Relaxed surfaces of BW2Re6 (P-3m1)

Miller indices refer to the conventional cell with roughly a = 2.8 Å, c = 18.6 Å. A slab's termination, or an adsorbate's site, needn't be the most stable one. Unless it was free, the lattice is the bulk crystal's, which may come from another functional.

A (01-13) slab (5 B, 30 Re and 10 W atoms), relaxed in r2SCAN:
45
Lattice="2.8489 0 0 -1.4245 19.5278 0 0 0 25.6041" pbc="T T F"
Re 0 11.981 7.651
B 0 18.502 7.65
Re 1.425 9.785 7.8
W 1.425 16.844 7.817
Re 0 14.563 8.101
W 0 0.505 8.289
Re 1.426 2.941 8.65
Re 0.001 8.011 9.204
Re 1.425 5.686 9.368
Re 1.425 12.973 9.761
Re 0 10.684 9.863
W 0 17.979 9.991
Re 1.424 15.641 10.242
B 0 0.001 10.328
W 1.425 1.547 10.683
Re 0 3.997 10.797
Re 1.425 8.872 11.383
Re 0 6.532 11.536
Re 0 13.917 11.905
Re 1.424 11.586 12.068
W 1.424 18.938 12.41
Re 0 16.585 12.503
B 1.424 0.935 12.802
Re 1.425 4.813 13.101
W 0 2.461 13.194
Re 0 9.812 13.536
Re 1.424 7.481 13.699
Re 1.424 14.866 14.068
Re -0.001 12.526 14.221
Re 1.424 17.401 14.807
W 1.424 0.323 14.921
B 0 1.869 15.276
Re 0 5.757 15.362
W 1.424 3.419 15.613
Re 1.424 10.714 15.741
Re 0 8.425 15.843
Re 0 15.712 16.236
Re 1.424 13.387 16.4
Re -0.001 18.457 16.954
W 0 1.366 17.315
Re 1.424 6.836 17.503
W -0.001 4.554 17.787
Re -0.001 11.613 17.804
B 1.424 2.896 17.954
Re 1.424 9.417 17.953

A (01-14) slab (5 B, 30 Re and 10 W atoms), relaxed in r2SCAN:
45
Lattice="2.8489 0 0 0 20.59 0 0 0 23.9687" pbc="T T F"
B 0 20.439 7.083
W 1.424 18.802 7.415
W 1.424 1.451 7.551
Re 0 3.912 7.659
Re 0 13.916 7.702
Re 1.424 9 7.776
Re 0 16.545 7.909
Re 1.424 11.662 8.049
Re 0 6.764 8.12
W 0 20.174 9.458
B 1.424 1.168 9.627
Re 1.424 5.226 9.679
Re 1.424 15.148 9.713
W 0 2.754 9.814
Re 0 10.174 9.787
Re 1.424 17.871 9.932
Re 0 12.88 10.037
Re 1.424 7.884 10.124
Re 0 16.334 11.732
W 1.424 0.8 11.754
Re 1.424 11.29 11.841
Re 0 6.257 11.895
B 0 2.365 11.984
Re 1.424 14.03 12.128
Re 0 19.063 12.074
W 1.424 3.931 12.215
Re 0 8.987 12.236
Re 1.424 17.436 13.845
Re 0 12.44 13.931
Re 1.424 7.45 14.036
W 0 1.976 14.155
Re 0 15.147 14.182
B 1.424 3.563 14.342
Re 1.424 10.172 14.255
Re 1.424 20.094 14.29
W 0 5.147 14.511
Re 0 18.557 15.849
Re 1.424 13.658 15.92
Re 0 8.775 16.059
Re 1.424 16.32 16.192
Re 0 0.818 16.31
Re 0 11.405 16.267
W 1.424 3.28 16.418
W 1.424 6.518 16.553
B 0 4.881 16.886
